Relaxed structures: Al3Sc(111) on Ga-ended Ti2GaC(0001) (211 MAX structure)

The metal film is strained to fit the substrate, and the learned potential PET-MAD placed it. DFT then relaxed the substrate's upper half and the film's two nearest planes, with the rest of the film rigid.

The substrate's slab alone (26 C, 26 Ga and 52 Ti atoms), relaxed in r2SCAN+rVV10:
104
Lattice="-10.7141 2.6511 0 3.0612 -10.6042 0 0 0 31.6679" pbc="T T F"
Ti 1.53 -9.721 5.5
Ti -6.123 -7.07 5.5
Ti -3.062 -7.07 5.5
Ti -0.001 -7.07 5.5
Ti -7.654 -4.419 5.5
Ti -4.592 -4.419 5.5
Ti -1.531 -4.419 5.5
Ti -9.184 -1.768 5.5
Ti -6.123 -1.768 5.5
Ti -3.062 -1.768 5.5
Ti -0.001 -1.768 5.5
Ti -7.654 0.883 5.5
Ti -4.592 0.883 5.5
C -4.593 -7.954 6.615
C -1.532 -7.954 6.615
C 1.529 -7.954 6.615
C -6.124 -5.303 6.615
C -3.062 -5.303 6.615
C -0.001 -5.303 6.615
C -7.654 -2.652 6.615
C -4.593 -2.652 6.615
C -1.532 -2.652 6.615
C -9.185 -0.001 6.615
C -6.124 0 6.615
C -3.062 0 6.615
C -0.001 0 6.615
Ti -3.062 -8.837 7.781
Ti -0.001 -8.837 7.781
Ti -7.654 -6.186 7.781
Ti -4.593 -6.186 7.781
Ti -1.532 -6.186 7.781
Ti 1.53 -6.186 7.781
Ti -6.123 -3.535 7.781
Ti -3.062 -3.535 7.781
Ti -0.001 -3.535 7.781
Ti -7.654 -0.884 7.781
Ti -4.593 -0.884 7.781
Ti -1.532 -0.884 7.781
Ti -9.185 1.767 7.781
Ga 1.531 -9.72 9.957
Ga -6.122 -7.069 9.957
Ga -3.061 -7.069 9.957
Ga 0 -7.069 9.957
Ga -7.653 -4.418 9.957
Ga -4.592 -4.418 9.957
Ga -1.531 -4.418 9.957
Ga -9.183 -1.767 9.957
Ga -6.122 -1.767 9.957
Ga -3.061 -1.767 9.957
Ga 0 -1.767 9.957
Ga -7.653 0.884 9.957
Ga -4.592 0.884 9.957
Ti -3.061 -8.837 12.148
Ti 0.001 -8.836 12.147
Ti -7.653 -6.185 12.146
Ti -4.592 -6.186 12.148
Ti -1.53 -6.185 12.148
Ti 1.53 -6.184 12.149
Ti -6.122 -3.534 12.148
Ti -3.061 -3.534 12.148
Ti 0.002 -3.535 12.15
Ti -4.592 -0.884 12.149
Ti -1.531 -0.883 12.146
Ti -9.183 1.766 12.148
Ti -7.654 -0.883 12.15
C -4.592 -7.952 13.28
C -1.531 -7.954 13.279
C 1.532 -7.951 13.277
C -6.122 -5.303 13.278
C -3.06 -5.302 13.279
C 0 -5.301 13.283
C -4.592 -2.651 13.28
C -1.53 -2.651 13.278
C -7.653 -2.65 13.283
C -9.183 -0.001 13.283
C -6.121 0 13.28
C -3.059 0 13.279
C 0 0 13.277
Ti 1.533 -9.718 14.442
Ti -6.127 -7.072 14.443
Ti -3.06 -7.07 14.444
Ti -0.004 -7.069 14.44
Ti -7.649 -4.416 14.443
Ti -4.591 -4.421 14.44
Ti -1.53 -4.416 14.445
Ti -6.123 -1.766 14.446
Ti -3.06 -1.766 14.444
Ti -0.001 -1.765 14.44
Ti -7.649 0.886 14.444
Ti -4.587 0.882 14.446
Ti -9.184 -1.77 14.456
Ga -3.032 -8.849 16.582
Ga 0.009 -8.816 16.58
Ga -4.616 -6.222 16.584
Ga 1.502 -6.247 16.581
Ga -7.654 -6.119 16.584
Ga -1.558 -6.148 16.582
Ga -6.091 -3.515 16.577
Ga -3.049 -3.541 16.575
Ga -0.005 -3.485 16.583
Ga -7.681 -0.864 16.578
Ga -4.629 -0.916 16.583
Ga -1.526 -0.864 16.571
Ga -9.177 1.76 16.581

The substrate's slab alone (26 C, 26 Ga and 52 Ti atoms), relaxed in r2SCAN+rVV10:
104
Lattice="-10.7141 2.6511 0 3.0612 -10.6042 0 0 0 31.6679" pbc="T T F"
Ti 1.53 -9.721 5.5
Ti -6.123 -7.07 5.5
Ti -3.062 -7.07 5.5
Ti -0.001 -7.07 5.5
Ti -7.654 -4.419 5.5
Ti -4.592 -4.419 5.5
Ti -1.531 -4.419 5.5
Ti -9.184 -1.768 5.5
Ti -6.123 -1.768 5.5
Ti -3.062 -1.768 5.5
Ti -0.001 -1.768 5.5
Ti -7.654 0.883 5.5
Ti -4.592 0.883 5.5
C -4.593 -7.954 6.615
C -1.532 -7.954 6.615
C 1.529 -7.954 6.615
C -6.124 -5.303 6.615
C -3.062 -5.303 6.615
C -0.001 -5.303 6.615
C -7.654 -2.652 6.615
C -4.593 -2.652 6.615
C -1.532 -2.652 6.615
C -9.185 -0.001 6.615
C -6.124 0 6.615
C -3.062 0 6.615
C -0.001 0 6.615
Ti -3.062 -8.837 7.781
Ti -0.001 -8.837 7.781
Ti -7.654 -6.186 7.781
Ti -4.593 -6.186 7.781
Ti -1.532 -6.186 7.781
Ti 1.53 -6.186 7.781
Ti -6.123 -3.535 7.781
Ti -3.062 -3.535 7.781
Ti -0.001 -3.535 7.781
Ti -7.654 -0.884 7.781
Ti -4.593 -0.884 7.781
Ti -1.532 -0.884 7.781
Ti -9.185 1.767 7.781
Ga 1.531 -9.72 9.957
Ga -6.122 -7.069 9.957
Ga -3.061 -7.069 9.957
Ga 0 -7.069 9.957
Ga -7.653 -4.418 9.957
Ga -4.592 -4.418 9.957
Ga -1.531 -4.418 9.957
Ga -9.183 -1.767 9.957
Ga -6.122 -1.767 9.957
Ga -3.061 -1.767 9.957
Ga 0 -1.767 9.957
Ga -7.653 0.884 9.957
Ga -4.592 0.884 9.957
Ti -3.061 -8.837 12.141
Ti 0 -8.837 12.141
Ti -7.653 -6.186 12.141
Ti -4.592 -6.186 12.141
Ti -1.531 -6.186 12.141
Ti 1.531 -6.186 12.141
Ti -6.122 -3.535 12.141
Ti -3.061 -3.535 12.141
Ti 0 -3.535 12.141
Ti -7.653 -0.884 12.141
Ti -4.592 -0.884 12.141
Ti -1.531 -0.884 12.141
Ti -9.183 1.767 12.141
C -4.592 -7.953 13.272
C -1.531 -7.953 13.272
C 1.531 -7.953 13.272
C -6.122 -5.302 13.272
C -3.061 -5.302 13.272
C 0 -5.302 13.272
C -7.653 -2.651 13.272
C -4.592 -2.651 13.272
C -1.53 -2.651 13.272
C -9.183 0 13.272
C -6.122 0 13.272
C -3.061 0 13.272
C 0 0 13.272
Ti 1.531 -9.721 14.435
Ti -6.122 -7.07 14.435
Ti -3.061 -7.07 14.435
Ti 0 -7.07 14.435
Ti -7.652 -4.419 14.435
Ti -4.591 -4.419 14.435
Ti -1.53 -4.419 14.435
Ti -9.183 -1.768 14.435
Ti -6.122 -1.768 14.435
Ti -3.061 -1.768 14.435
Ti 0 -1.768 14.435
Ti -7.652 0.883 14.435
Ti -4.591 0.883 14.435
Ga -3.062 -8.837 16.572
Ga -0.001 -8.837 16.572
Ga -7.654 -6.186 16.572
Ga -4.593 -6.186 16.572
Ga -1.531 -6.186 16.572
Ga 1.53 -6.186 16.572
Ga -6.123 -3.535 16.572
Ga -3.062 -3.535 16.572
Ga -0.001 -3.535 16.572
Ga -7.654 -0.884 16.572
Ga -4.593 -0.884 16.572
Ga -1.532 -0.884 16.572
Ga -9.184 1.767 16.572

The strained film alone (48 Al and 16 Sc atoms), relaxed in r2SCAN+rVV10:
64
Lattice="-10.7141 2.6511 0 3.0612 -10.6042 0 0 0 31.6679" pbc="T T F"
Al 0.763 -7.667 18.627
Al -1.931 -7.001 18.628
Al -4.594 -6.341 18.627
Al -7.288 -5.675 18.628
Al -0.006 -5.001 18.628
Al -5.363 -3.675 18.628
Al -0.768 -2.365 18.627
Al -3.462 -1.699 18.628
Al -6.125 -1.039 18.627
Al -8.819 -0.373 18.628
Al -1.537 0.301 18.628
Al -6.894 1.627 18.628
Sc -2.687 -4.347 18.856
Sc -8.044 -3.022 18.856
Sc -4.218 0.955 18.856
Sc -9.575 2.28 18.856
Al 0.397 -9.201 21.149
Al -2.322 -8.528 21.149
Al -4.96 -7.876 21.149
Al -7.679 -7.203 21.149
Al -3.076 -5.918 21.149
Al -8.433 -4.592 21.149
Al -1.133 -3.899 21.149
Al -3.853 -3.226 21.149
Al -6.49 -2.573 21.149
Al -9.21 -1.901 21.149
Al -4.606 -0.616 21.149
Al -9.963 0.71 21.149
Sc -0.391 -6.557 21.205
Sc -5.748 -5.231 21.205
Sc -1.922 -1.255 21.205
Sc -7.279 0.071 21.205
Sc 1.904 -8.765 23.578
Al -0.775 -8.102 23.578
Sc -3.453 -7.44 23.578
Al -6.132 -6.777 23.578
Al 1.138 -6.114 23.578
Al -1.54 -5.451 23.578
Al -4.219 -4.789 23.578
Al -6.897 -4.126 23.578
Sc 0.373 -3.463 23.578
Al -2.305 -2.8 23.578
Sc -4.984 -2.138 23.578
Al -7.663 -1.475 23.578
Al -0.392 -0.812 23.578
Al -3.071 -0.149 23.578
Al -5.749 0.513 23.578
Al -8.428 1.176 23.578
Al 0.756 -7.661 25.933
Al -1.923 -6.998 25.933
Al -4.601 -6.335 25.933
Al -7.28 -5.672 25.933
Al -0.01 -5.01 25.933
Sc -2.688 -4.347 25.933
Al -5.367 -3.684 25.933
Sc -8.045 -3.021 25.933
Al -0.775 -2.359 25.933
Al -3.453 -1.696 25.933
Al -6.132 -1.033 25.933
Al -8.81 -0.37 25.933
Al -1.54 0.293 25.933
Sc -4.219 0.955 25.933
Al -6.897 1.618 25.933
Sc -9.576 2.281 25.933
